Relaxed structures from a DFT study of Hf on Ta's site at the 1/2⟨111⟩ edge dislocation in Ta (Im-3m)

They can include metastable forms and reference structures, such as a clean host or a free molecule. Learned potentials proposed many of the starting structures, and made any amorphous part.

The defect in the dipole's cell (HfTa413), relaxed in PBEsol with the first 233 atoms held:
414
Lattice="32.7401 0 0 0.522 27.8847 -2.6796 0 0 8.0389" pbc="T T T"
Ta 11.855 17.828 -1.352
Ta 6.124 22.392 -1.351
Ta 9.01 22.459 -1.354
Ta 11.891 22.471 -1.352
Ta 3.021 26.77 -1.357
Ta 6.016 26.922 -1.368
Ta 8.977 27.024 -1.365
Ta 6.289 17.736 -1.341
Ta 9.064 17.816 -1.35
Ta 11.919 27.045 -1.347
Ta 14.866 26.98 -1.337
Ta 6.184 5.792 -0.051
Ta 9.29 5.956 -0.074
Ta 5.526 10.532 -0.064
Ta 8.22 10.731 -0.057
Ta 0.45 1.016 0.001
Ta 18.372 1.148 -0.014
Ta 3.452 1.175 -0.011
Ta 6.456 1.334 -0.024
Ta 15.372 1.312 -0.002
Ta 9.433 1.44 -0.022
Ta 12.394 1.43 0
Ta 24.4 5.441 -0.013
Ta 27.278 5.415 -0.011
Ta 30.16 5.448 -0.01
Ta 0.31 5.53 -0.017
Ta 21.514 5.519 -0.007
Ta 3.221 5.647 -0.031
Ta 18.609 5.633 0.006
Ta 15.654 5.775 0.022
Ta 32.836 10.195 -0.029
Ta 2.827 10.346 -0.049
Ta 16.301 10.52 0.037
Ta 13.612 10.721 0.035
Ta 10.917 10.816 -0.008
Ta 5.425 15.317 -0.012
Ta 8.166 15.443 -0.017
Ta 13.68 15.44 -0.005
Ta 10.923 15.487 -0.01
Ta 5.278 20.05 0.007
Ta 8.097 20.133 -0.005
Ta 13.757 20.134 -0.019
Ta 10.927 20.164 -0.012
Ta 5.075 24.625 -0.025
Ta 8.014 24.724 -0.022
Ta 13.852 24.733 -0.004
Ta 10.933 24.766 -0.014
Ta 12.561 5.95 0.053
Ta 7.46 8.271 1.176
Ta 10.058 8.4 1.231
Ta 26.304 3.124 1.326
Ta 29.222 3.143 1.336
Ta 23.382 3.18 1.318
Ta 32.152 3.226 1.341
Ta 20.44 3.291 1.316
Ta 2.375 3.358 1.334
Ta 17.459 3.445 1.331
Ta 5.379 3.523 1.317
Ta 14.437 3.62 1.349
Ta 8.407 3.675 1.308
Ta 11.422 3.705 1.332
Ta 26.337 7.727 1.329
Ta 29.168 7.74 1.324
Ta 23.509 7.775 1.338
Ta 31.992 7.807 1.313
Ta 2.052 7.918 1.29
Ta 4.8 8.064 1.252
Ta 4.556 12.866 1.307
Ta 7.261 13.045 1.297
Ta 10 13.134 1.318
Ta 7.211 17.77 1.335
Ta 9.994 17.827 1.328
Ta 12.784 17.816 1.326
Ta 4.193 22.325 1.336
Ta 7.087 22.419 1.327
Ta 9.971 22.469 1.326
Ta 12.85 22.462 1.329
Ta 4.022 26.824 1.318
Ta 15.854 26.941 1.343
Ta 7.006 26.964 1.311
Ta 9.959 27.041 1.319
Ta 12.899 27.032 1.338
Ta 20.7 7.869 1.353
Ta 17.931 8 1.388
Ta 15.235 8.176 1.435
Ta 15.479 12.982 1.357
Ta 12.756 13.113 1.352
Ta 4.455 17.65 1.35
Ta 12.629 8.385 1.503
Ta 4.202 5.692 2.644
Ta 7.202 5.856 2.614
Ta 10.363 5.958 2.646
Ta 1.011 10.242 2.645
Ta 3.728 10.404 2.624
Ta 6.424 10.602 2.617
Ta 9.121 10.777 2.63
Ta 1.449 1.067 2.677
Ta 4.454 1.229 2.664
Ta 16.371 1.258 2.674
Ta 7.45 1.376 2.654
Ta 13.385 1.398 2.68
Ta 10.42 1.453 2.664
Ta 25.359 5.426 2.667
Ta 28.238 5.42 2.67
Ta 22.477 5.488 2.669
Ta 31.122 5.47 2.668
Ta 1.277 5.566 2.659
Ta 19.581 5.592 2.681
Ta 16.645 5.724 2.694
Ta 13.601 5.907 2.734
Ta 17.199 10.456 2.713
Ta 14.51 10.66 2.716
Ta 11.815 10.803 2.696
Ta 3.613 15.205 2.676
Ta 6.336 15.366 2.664
Ta 14.595 15.405 2.675
Ta 9.084 15.467 2.664
Ta 11.843 15.481 2.672
Ta 6.216 20.083 2.682
Ta 9.04 20.15 2.671
Ta 11.871 20.161 2.666
Ta 3.096 24.533 2.661
Ta 6.058 24.664 2.655
Ta 8.988 24.746 2.66
Ta 14.828 24.707 2.678
Ta 11.906 24.763 2.67
Ta 8.321 8.349 3.827
Ta 5.696 8.124 3.917
Ta 27.276 3.122 4.009
Ta 21.424 3.248 3.995
Ta 24.357 3.154 4
Ta 30.196 3.165 4.017
Ta 0.395 3.265 4.02
Ta 3.371 3.411 4.008
Ta 18.457 3.39 4.005
Ta 6.389 3.582 3.99
Ta 15.448 3.561 4.022
Ta 9.412 3.696 3.997
Ta 12.428 3.689 4.02
Ta 27.281 7.724 4.008
Ta 0.189 7.84 3.988
Ta 21.633 7.833 4.026
Ta 24.45 7.754 4.015
Ta 30.111 7.757 4.001
Ta 2.975 7.963 3.957
Ta 10.906 8.393 4.021
Ta 2.755 12.745 3.994
Ta 5.456 12.93 3.983
Ta 8.17 13.087 3.979
Ta 10.92 13.139 4.009
Ta 13.668 13.081 4.038
Ta 5.37 17.695 4.024
Ta 8.136 17.797 4.011
Ta 10.925 17.831 4.008
Ta 13.711 17.797 4.004
Ta 5.159 22.36 4.012
Ta 8.049 22.442 4.005
Ta 13.809 22.446 4.009
Ta 10.931 22.473 4.006
Ta 2.019 26.716 4.007
Ta 5.021 26.875 3.994
Ta 16.845 26.896 4.022
Ta 7.993 26.998 3.992
Ta 10.939 27.048 4.005
Ta 13.882 27.01 4.021
Ta 18.849 7.953 4.055
Ta 16.126 8.109 4.093
Ta 13.497 8.335 4.184
Ta 17.372 1.202 5.349
Ta 5.456 1.284 5.339
Ta 8.444 1.413 5.335
Ta 26.318 5.417 5.347
Ta 29.198 5.43 5.35
Ta 23.439 5.462 5.347
Ta 32.085 5.498 5.346
Ta 2.246 5.605 5.333
Ta 5.189 5.74 5.317
Ta 8.249 5.922 5.276
Ta 1.921 10.292 5.318
Ta 4.627 10.466 5.299
Ta 7.32 10.672 5.3
Ta 10.018 10.806 5.327
Ta 7.25 15.409 5.342
Ta 10.004 15.482 5.346
Ta 12.814 20.15 5.343
Ta 9.983 20.16 5.349
Ta 4.088 24.581 5.337
Ta 7.038 24.697 5.336
Ta 9.961 24.76 5.342
Ta 32.195 0.968 5.363
Ta 2.45 1.121 5.352
Ta 11.407 1.449 5.353
Ta 14.378 1.357 5.36
Ta 20.549 5.554 5.356
Ta 17.63 5.677 5.368
Ta 14.644 5.837 5.394
Ta 11.507 5.959 5.377
Ta 18.097 10.394 5.388
Ta 15.404 10.589 5.397
Ta 12.712 10.77 5.39
Ta 4.518 15.263 5.351
Ta 12.762 15.465 5.354
Ta 4.345 20.013 5.374
Ta 7.156 20.11 5.358
Ta 12.879 24.753 5.352
Ta 9.189 8.391 6.52
Ta 3.892 8.011 6.624
Ta 6.586 8.191 6.572
Ta 25.331 3.135 6.682
Ta 28.249 3.129 6.692
Ta 22.405 3.211 6.675
Ta 31.172 3.193 6.699
Ta 1.382 3.31 6.697
Ta 19.451 3.338 6.679
Ta 4.373 3.466 6.682
Ta 16.456 3.501 6.696
Ta 7.401 3.637 6.664
Ta 10.419 3.708 6.684
Ta 13.432 3.663 6.708
Ta 25.393 7.737 6.691
Ta 28.225 7.728 6.686
Ta 22.569 7.802 6.701
Ta 31.052 7.78 6.677
Ta 1.123 7.877 6.66
Ta 19.771 7.909 6.722
Ta 3.656 12.804 6.67
Ta 6.357 12.991 6.659
Ta 14.575 13.037 6.719
Ta 9.083 13.117 6.666
Ta 11.839 13.132 6.7
Ta 17.023 8.051 6.76
Ta 14.357 8.252 6.83
Ta 11.758 8.401 6.805
Ta 25.493 17.111 -1.394
Ta 22.8 17.289 -1.405
Ta 20.104 17.485 -1.393
Ta 17.387 17.648 -1.373
Ta 14.635 17.769 -1.359
Ta 26.736 21.938 -1.352
Ta 23.569 22.047 -1.403
Ta 20.577 22.209 -1.374
Ta 17.659 22.333 -1.361
Ta 14.769 22.425 -1.351
Ta 26.806 26.443 -1.355
Ta 23.832 26.532 -1.365
Ta 20.839 26.683 -1.354
Ta 28.185 17.078 -1.321
Ta 30.885 17.22 -1.302
Ta 0.839 17.424 -1.302
Ta 3.546 17.599 -1.323
Ta 29.982 21.977 -1.285
Ta 33.026 22.151 -1.322
Ta 3.224 22.285 -1.338
Ta 29.77 26.479 -1.339
Ta 32.758 26.609 -1.344
Ta 17.841 26.846 -1.341
Ta 24.7 19.562 -0.231
Ta 22.072 19.769 -0.102
Ta 19.354 19.932 -0.064
Ta 27.272 0.842 -0.009
Ta 24.328 0.879 -0.026
Ta 30.218 0.893 0.003
Ta 21.365 0.99 -0.027
Ta 24.495 10.088 -0.008
Ta 27.283 10.055 -0.012
Ta 30.071 10.092 -0.015
Ta 21.73 10.189 0.003
Ta 18.999 10.336 0.022
Ta 27.29 14.738 -0.013
Ta 24.54 14.801 -0.041
Ta 30.037 14.802 0.02
Ta 21.825 14.958 -0.039
Ta 32.75 14.96 0.013
Ta 2.711 15.146 0.002
Ta 19.126 15.144 -0.025
Ta 16.415 15.311 -0.011
Ta 27.297 19.478 0.004
Ta 2.492 19.926 0.039
Ta 16.572 20.053 -0.031
Ta 25.782 24.206 -0.019
Ta 28.806 24.194 0.002
Ta 22.76 24.326 -0.028
Ta 31.829 24.313 0.004
Ta 2.101 24.481 -0.013
Ta 19.755 24.496 -0.01
Ta 16.786 24.638 0.001
Ta 32.511 19.767 0.076
Ta 29.884 19.547 0.164
Ta 26.363 12.401 1.325
Ta 29.123 12.42 1.334
Ta 23.61 12.477 1.32
Ta 31.871 12.524 1.331
Ta 20.882 12.623 1.33
Ta 1.853 12.686 1.319
Ta 18.178 12.796 1.345
Ta 26.389 17.054 1.298
Ta 23.693 17.222 1.272
Ta 21.004 17.422 1.281
Ta 18.297 17.597 1.299
Ta 15.556 17.735 1.317
Ta 24.583 22.003 1.259
Ta 21.561 22.162 1.299
Ta 18.628 22.296 1.315
Ta 15.731 22.398 1.326
Ta 27.793 26.439 1.334
Ta 24.827 26.492 1.315
Ta 30.763 26.516 1.341
Ta 21.838 26.628 1.321
Ta 1.019 26.662 1.332
Ta 18.838 26.792 1.334
Ta 29.081 17.112 1.372
Ta 31.782 17.286 1.379
Ta 1.737 17.487 1.372
Ta 27.891 21.928 1.354
Ta 31.022 22.043 1.377
Ta 1.27 22.198 1.352
Hf 25.578 19.547 2.49
Ta 22.913 19.696 2.546
Ta 25.45 14.765 2.647
Ta 22.726 14.898 2.637
Ta 20.259 19.883 2.61
Ta 17.503 20.016 2.641
Ta 23.774 24.274 2.646
Ta 28.252 0.85 2.676
Ta 22.356 0.947 2.652
Ta 25.311 0.857 2.657
Ta 31.205 0.927 2.684
Ta 19.371 1.094 2.661
Ta 22.648 10.149 2.679
Ta 25.423 10.069 2.669
Ta 28.214 10.06 2.668
Ta 30.997 10.12 2.661
Ta 19.905 10.283 2.695
Ta 28.207 14.751 2.682
Ta 30.944 14.844 2.7
Ta 0.909 15.025 2.689
Ta 20.025 15.082 2.65
Ta 17.321 15.257 2.665
Ta 0.668 19.826 2.745
Ta 3.417 19.972 2.705
Ta 14.697 20.112 2.657
Ta 26.796 24.188 2.664
Ta 29.811 24.218 2.689
Ta 20.75 24.442 2.664
Ta 32.835 24.369 2.679
Ta 17.77 24.595 2.679
Ta 28.182 19.474 2.795
Ta 30.753 19.625 2.81
Ta 24.526 12.443 3.999
Ta 27.284 12.398 4.008
Ta 30.041 12.447 4.013
Ta 21.788 12.57 4.005
Ta 32.781 12.574 4.008
Ta 19.078 12.737 4.02
Ta 16.379 12.921 4.033
Ta 24.59 17.15 3.964
Ta 27.29 17.07 4.016
Ta 21.901 17.355 3.959
Ta 2.639 17.545 4.044
Ta 19.202 17.541 3.974
Ta 16.473 17.694 3.992
Ta 25.67 21.985 3.994
Ta 22.568 22.103 3.966
Ta 32.026 22.101 4.047
Ta 2.25 22.242 4.027
Ta 19.601 22.256 3.992
Ta 16.695 22.367 4.002
Ta 25.82 26.463 3.995
Ta 28.781 26.454 4.019
Ta 22.837 26.575 3.996
Ta 31.757 26.558 4.019
Ta 19.838 26.737 4.01
Ta 29.987 17.158 4.056
Ta 32.68 17.357 4.06
Ta 28.91 21.935 4.077
Ta 23.835 19.625 5.186
Ta 26.292 0.845 5.343
Ta 23.343 0.908 5.332
Ta 20.369 1.04 5.336
Ta 26.352 10.058 5.348
Ta 29.143 10.072 5.346
Ta 31.918 10.155 5.336
Ta 23.628 14.841 5.317
Ta 26.365 14.751 5.337
Ta 20.923 15.022 5.326
Ta 18.223 15.201 5.339
Ta 26.452 19.505 5.268
Ta 21.173 19.83 5.277
Ta 18.431 19.976 5.312
Ta 15.636 20.085 5.333
Ta 24.778 24.236 5.333
Ta 21.754 24.382 5.338
Ta 29.234 0.868 5.36
Ta 23.57 10.116 5.355
Ta 20.814 10.234 5.368
Ta 29.124 14.771 5.373
Ta 31.848 14.9 5.376
Ta 1.81 15.086 5.365
Ta 15.506 15.361 5.352
Ta 1.576 19.878 5.411
Ta 27.797 24.185 5.352
Ta 30.817 24.258 5.369
Ta 1.102 24.425 5.353
Ta 18.759 24.548 5.355
Ta 15.805 24.675 5.359
Ta 29.022 19.496 5.527
Ta 31.623 19.699 5.46
Ta 25.444 12.418 6.681
Ta 28.203 12.404 6.691
Ta 22.699 12.522 6.682
Ta 30.957 12.481 6.692
Ta 0.948 12.628 6.684
Ta 19.98 12.68 6.695
Ta 17.279 12.857 6.708

The defect in the dipole's cell (HfTa413), relaxed in PBEsol with the first 233 atoms held:
414
Lattice="32.7401 0 0 0.522 27.8847 -2.6796 0 0 8.0389" pbc="T T T"
Ta 11.855 17.828 -1.352
Ta 14.636 17.769 -1.359
Ta 14.77 22.425 -1.352
Ta 9.01 22.459 -1.354
Ta 11.891 22.471 -1.352
Ta 6.016 26.922 -1.368
Ta 8.977 27.024 -1.365
Ta 6.289 17.736 -1.341
Ta 9.064 17.816 -1.35
Ta 11.919 27.045 -1.347
Ta 14.866 26.98 -1.337
Ta 6.184 5.792 -0.051
Ta 9.29 5.956 -0.074
Ta 5.526 10.532 -0.064
Ta 8.22 10.731 -0.057
Ta 18.372 1.148 -0.014
Ta 3.452 1.175 -0.011
Ta 6.456 1.334 -0.024
Ta 15.372 1.312 -0.002
Ta 9.433 1.44 -0.022
Ta 12.394 1.43 0
Ta 24.4 5.441 -0.013
Ta 30.16 5.448 -0.01
Ta 0.31 5.53 -0.017
Ta 21.514 5.519 -0.007
Ta 3.221 5.647 -0.031
Ta 18.609 5.633 0.006
Ta 15.654 5.775 0.022
Ta 24.496 10.09 -0.008
Ta 27.282 10.057 -0.012
Ta 30.071 10.093 -0.016
Ta 21.73 10.191 0.004
Ta 32.836 10.195 -0.029
Ta 2.827 10.346 -0.049
Ta 18.999 10.337 0.022
Ta 16.301 10.52 0.037
Ta 13.612 10.721 0.035
Ta 10.917 10.816 -0.008
Ta 5.425 15.317 -0.012
Ta 16.416 15.313 -0.011
Ta 8.166 15.443 -0.017
Ta 13.68 15.44 -0.005
Ta 10.923 15.487 -0.01
Ta 8.097 20.133 -0.005
Ta 13.757 20.134 -0.019
Ta 16.574 20.053 -0.031
Ta 10.927 20.164 -0.012
Ta 8.014 24.724 -0.022
Ta 13.852 24.733 -0.004
Ta 10.933 24.766 -0.014
Ta 12.561 5.95 0.053
Ta 7.46 8.271 1.176
Ta 10.058 8.4 1.231
Ta 20.44 3.291 1.316
Ta 2.375 3.358 1.334
Ta 17.459 3.445 1.331
Ta 5.379 3.523 1.317
Ta 14.437 3.62 1.349
Ta 8.407 3.675 1.308
Ta 11.422 3.705 1.332
Ta 26.337 7.727 1.329
Ta 29.168 7.74 1.324
Ta 23.509 7.775 1.338
Ta 31.992 7.807 1.313
Ta 2.052 7.918 1.29
Ta 4.8 8.064 1.252
Ta 20.884 12.626 1.33
Ta 1.853 12.686 1.319
Ta 18.179 12.797 1.345
Ta 4.556 12.866 1.307
Ta 7.261 13.045 1.297
Ta 10 13.134 1.318
Ta 15.557 17.735 1.316
Ta 7.211 17.77 1.335
Ta 9.994 17.827 1.328
Ta 12.784 17.816 1.326
Ta 7.087 22.419 1.327
Ta 15.732 22.398 1.326
Ta 9.971 22.469 1.326
Ta 12.85 22.462 1.329
Ta 15.854 26.941 1.343
Ta 7.006 26.964 1.311
Ta 9.959 27.041 1.319
Ta 12.899 27.032 1.338
Ta 20.7 7.869 1.353
Ta 17.931 8 1.388
Ta 15.235 8.176 1.435
Ta 15.479 12.982 1.357
Ta 12.756 13.113 1.352
Ta 12.629 8.385 1.503
Ta 4.202 5.692 2.644
Ta 7.202 5.856 2.614
Ta 10.363 5.958 2.646
Ta 1.011 10.242 2.645
Ta 3.728 10.404 2.624
Ta 6.424 10.602 2.617
Ta 9.121 10.777 2.63
Ta 4.454 1.229 2.664
Ta 16.371 1.258 2.674
Ta 7.45 1.376 2.654
Ta 13.385 1.398 2.68
Ta 10.42 1.453 2.664
Ta 25.359 5.426 2.667
Ta 28.238 5.42 2.67
Ta 22.477 5.488 2.669
Ta 31.122 5.47 2.668
Ta 1.277 5.566 2.659
Ta 19.581 5.592 2.681
Ta 16.645 5.724 2.694
Ta 13.601 5.907 2.734
Ta 25.423 10.071 2.669
Ta 28.213 10.061 2.667
Ta 30.996 10.12 2.661
Ta 22.649 10.151 2.679
Ta 19.905 10.285 2.695
Ta 17.199 10.456 2.713
Ta 14.51 10.66 2.716
Ta 11.815 10.803 2.696
Ta 17.322 15.259 2.665
Ta 6.336 15.366 2.664
Ta 14.595 15.405 2.675
Ta 9.084 15.467 2.664
Ta 11.843 15.481 2.672
Ta 9.04 20.15 2.671
Ta 14.699 20.112 2.657
Ta 11.871 20.161 2.666
Ta 8.988 24.746 2.66
Ta 14.828 24.707 2.678
Ta 11.906 24.763 2.67
Ta 8.321 8.349 3.827
Ta 5.696 8.124 3.917
Ta 3.371 3.411 4.008
Ta 18.457 3.39 4.005
Ta 6.389 3.582 3.99
Ta 15.448 3.561 4.022
Ta 9.412 3.696 3.997
Ta 12.428 3.689 4.02
Ta 27.281 7.724 4.008
Ta 0.189 7.84 3.988
Ta 21.633 7.833 4.026
Ta 24.45 7.754 4.015
Ta 30.111 7.757 4.001
Ta 2.975 7.963 3.957
Ta 10.906 8.393 4.021
Ta 2.755 12.745 3.994
Ta 19.079 12.739 4.021
Ta 5.456 12.93 3.983
Ta 16.379 12.921 4.033
Ta 8.17 13.087 3.979
Ta 10.92 13.139 4.009
Ta 13.668 13.081 4.038
Ta 16.476 17.695 3.991
Ta 8.136 17.797 4.011
Ta 10.925 17.831 4.008
Ta 13.711 17.797 4.004
Ta 8.049 22.442 4.005
Ta 13.809 22.446 4.009
Ta 10.931 22.473 4.006
Ta 16.845 26.896 4.022
Ta 7.993 26.998 3.992
Ta 10.939 27.048 4.005
Ta 13.882 27.01 4.021
Ta 18.849 7.953 4.055
Ta 16.126 8.109 4.093
Ta 13.497 8.335 4.184
Ta 17.372 1.202 5.349
Ta 5.456 1.284 5.339
Ta 8.444 1.413 5.335
Ta 26.318 5.417 5.347
Ta 29.198 5.43 5.35
Ta 23.439 5.462 5.347
Ta 32.085 5.498 5.346
Ta 2.246 5.605 5.333
Ta 5.189 5.74 5.317
Ta 8.249 5.922 5.276
Ta 26.352 10.06 5.348
Ta 29.143 10.073 5.346
Ta 31.918 10.155 5.336
Ta 1.921 10.292 5.318
Ta 4.627 10.466 5.299
Ta 7.32 10.672 5.3
Ta 10.018 10.806 5.327
Ta 18.225 15.203 5.339
Ta 7.25 15.409 5.342
Ta 10.004 15.482 5.346
Ta 12.814 20.15 5.343
Ta 15.638 20.085 5.333
Ta 9.983 20.16 5.349
Ta 7.038 24.697 5.336
Ta 9.961 24.76 5.342
Ta 11.407 1.449 5.353
Ta 14.378 1.357 5.36
Ta 20.549 5.554 5.356
Ta 17.63 5.677 5.368
Ta 14.644 5.837 5.394
Ta 11.507 5.959 5.377
Ta 23.571 10.117 5.355
Ta 20.815 10.236 5.369
Ta 18.097 10.394 5.388
Ta 15.404 10.589 5.397
Ta 12.712 10.77 5.39
Ta 4.518 15.263 5.351
Ta 15.508 15.362 5.352
Ta 12.762 15.465 5.354
Ta 7.156 20.11 5.358
Ta 15.805 24.675 5.359
Ta 12.879 24.753 5.352
Ta 9.189 8.391 6.52
Ta 3.892 8.011 6.624
Ta 6.586 8.191 6.572
Ta 1.382 3.31 6.697
Ta 19.451 3.338 6.679
Ta 4.373 3.466 6.682
Ta 16.456 3.501 6.696
Ta 7.401 3.637 6.664
Ta 10.419 3.708 6.684
Ta 13.432 3.663 6.708
Ta 25.393 7.737 6.691
Ta 28.225 7.728 6.686
Ta 22.569 7.802 6.701
Ta 31.052 7.78 6.677
Ta 1.123 7.877 6.66
Ta 19.771 7.909 6.722
Ta 19.98 12.682 6.695
Ta 3.656 12.804 6.67
Ta 17.279 12.858 6.708
Ta 6.357 12.991 6.659
Ta 14.575 13.037 6.719
Ta 9.083 13.117 6.666
Ta 11.839 13.132 6.7
Ta 17.023 8.051 6.76
Ta 14.357 8.252 6.83
Ta 11.758 8.401 6.805
Ta 25.497 17.116 -1.394
Ta 22.804 17.302 -1.401
Ta 20.113 17.492 -1.39
Ta 17.392 17.649 -1.373
Ta 26.639 21.9 -1.437
Ta 23.531 22.061 -1.394
Ta 20.567 22.208 -1.372
Ta 17.656 22.331 -1.359
Ta 6.125 22.392 -1.35
Ta 26.802 26.436 -1.355
Ta 23.827 26.532 -1.36
Ta 20.832 26.686 -1.351
Ta 3.022 26.771 -1.358
Ta 28.194 17.056 -1.335
Ta 30.893 17.211 -1.305
Ta 0.842 17.424 -1.305
Ta 3.547 17.599 -1.324
Ta 29.981 21.969 -1.281
Ta 33.032 22.152 -1.324
Ta 3.228 22.286 -1.338
Ta 29.772 26.486 -1.346
Ta 32.758 26.608 -1.346
Ta 17.838 26.847 -1.34
Ta 24.727 19.569 -0.18
Ta 27.307 19.445 -0.055
Ta 22.089 19.779 -0.087
Ta 19.361 19.93 -0.056
Ta 27.272 0.841 -0.01
Ta 24.328 0.877 -0.024
Ta 30.218 0.89 0.002
Ta 0.451 1.016 0
Ta 21.364 0.993 -0.024
Ta 27.278 5.415 -0.011
Ta 27.285 14.736 -0.016
Ta 24.537 14.804 -0.043
Ta 30.04 14.792 0.017
Ta 21.827 14.968 -0.035
Ta 32.753 14.959 0.011
Ta 2.713 15.146 0
Ta 19.127 15.146 -0.025
Ta 2.495 19.927 0.036
Ta 5.28 20.05 0.007
Ta 25.778 24.192 -0.027
Ta 28.814 24.24 -0.021
Ta 22.748 24.331 -0.021
Ta 31.827 24.313 0
Ta 2.103 24.483 -0.015
Ta 19.744 24.498 -0.006
Ta 5.077 24.626 -0.024
Ta 16.782 24.638 0.001
Ta 32.514 19.767 0.071
Ta 29.893 19.527 0.173
Ta 26.304 3.126 1.326
Ta 29.222 3.143 1.335
Ta 23.382 3.181 1.318
Ta 32.152 3.227 1.34
Ta 26.361 12.403 1.323
Ta 29.123 12.416 1.331
Ta 23.609 12.482 1.321
Ta 31.872 12.522 1.331
Ta 26.394 17.07 1.297
Ta 23.698 17.233 1.279
Ta 21.01 17.431 1.284
Ta 4.457 17.649 1.35
Ta 18.302 17.6 1.302
Hf 27.805 21.924 1.341
Ta 24.537 21.995 1.273
Ta 1.278 22.199 1.35
Ta 21.545 22.163 1.305
Ta 4.195 22.325 1.336
Ta 18.622 22.292 1.316
Ta 27.789 26.443 1.331
Ta 24.82 26.495 1.317
Ta 30.761 26.515 1.34
Ta 21.833 26.633 1.324
Ta 1.018 26.663 1.331
Ta 4.022 26.825 1.318
Ta 18.835 26.794 1.335
Ta 29.091 17.092 1.364
Ta 31.789 17.284 1.379
Ta 1.741 17.486 1.37
Ta 31.046 22.038 1.375
Ta 25.591 19.497 2.484
Ta 25.447 14.769 2.642
Ta 22.727 14.907 2.64
Ta 22.981 19.717 2.576
Ta 20.279 19.884 2.612
Ta 17.508 20.014 2.644
Ta 22.357 0.946 2.654
Ta 25.309 0.859 2.657
Ta 28.251 0.853 2.677
Ta 31.206 0.929 2.684
Ta 1.45 1.068 2.676
Ta 19.37 1.096 2.662
Ta 28.206 14.741 2.676
Ta 30.948 14.839 2.698
Ta 0.912 15.024 2.686
Ta 20.027 15.088 2.65
Ta 3.614 15.205 2.676
Ta 0.671 19.826 2.738
Ta 3.417 19.972 2.704
Ta 6.217 20.082 2.682
Ta 26.757 24.231 2.682
Ta 29.796 24.208 2.688
Ta 23.753 24.28 2.654
Ta 20.74 24.447 2.669
Ta 32.834 24.367 2.675
Ta 3.098 24.533 2.66
Ta 17.766 24.595 2.679
Ta 6.059 24.664 2.655
Ta 28.168 19.448 2.767
Ta 30.752 19.621 2.819
Ta 25.602 21.942 3.942
Ta 27.276 3.125 4.009
Ta 21.424 3.249 3.995
Ta 24.357 3.156 4
Ta 30.196 3.166 4.017
Ta 0.395 3.265 4.02
Ta 24.524 12.447 4
Ta 27.282 12.396 4.005
Ta 30.042 12.443 4.012
Ta 21.788 12.574 4.005
Ta 32.783 12.573 4.007
Ta 27.291 17.047 3.999
Ta 24.594 17.169 3.962
Ta 21.908 17.369 3.961
Ta 2.641 17.546 4.043
Ta 19.209 17.548 3.975
Ta 5.371 17.695 4.024
Ta 22.532 22.118 3.978
Ta 32.039 22.1 4.046
Ta 2.254 22.244 4.026
Ta 19.59 22.252 3.991
Ta 5.161 22.36 4.012
Ta 16.692 22.365 4.003
Ta 28.775 26.445 4.015
Ta 25.807 26.471 4.004
Ta 22.83 26.581 4.002
Ta 31.758 26.555 4.017
Ta 2.02 26.716 4.006
Ta 19.834 26.74 4.012
Ta 5.021 26.876 3.994
Ta 29.991 17.15 4.051
Ta 32.684 17.356 4.058
Ta 28.953 21.91 4.112
Ta 26.46 19.463 5.203
Ta 23.864 19.648 5.221
Ta 26.292 0.848 5.341
Ta 23.342 0.912 5.333
Ta 20.367 1.043 5.338
Ta 26.363 14.747 5.332
Ta 23.63 14.852 5.316
Ta 20.927 15.029 5.327
Ta 21.189 19.834 5.281
Ta 18.437 19.975 5.315
Ta 24.764 24.228 5.329
Ta 27.785 24.171 5.35
Ta 1.103 24.426 5.349
Ta 21.738 24.391 5.344
Ta 4.091 24.582 5.336
Ta 29.235 0.867 5.36
Ta 32.194 0.967 5.362
Ta 2.45 1.121 5.352
Ta 29.126 14.762 5.367
Ta 31.852 14.896 5.375
Ta 1.812 15.086 5.363
Ta 1.578 19.879 5.408
Ta 4.347 20.014 5.373
Ta 30.811 24.252 5.367
Ta 18.751 24.549 5.357
Ta 29.026 19.477 5.523
Ta 31.624 19.701 5.457
Ta 25.331 3.136 6.683
Ta 28.249 3.129 6.692
Ta 22.405 3.213 6.676
Ta 31.173 3.193 6.698
Ta 25.442 12.42 6.68
Ta 28.203 12.401 6.688
Ta 22.697 12.525 6.682
Ta 30.958 12.479 6.692
Ta 0.95 12.627 6.683
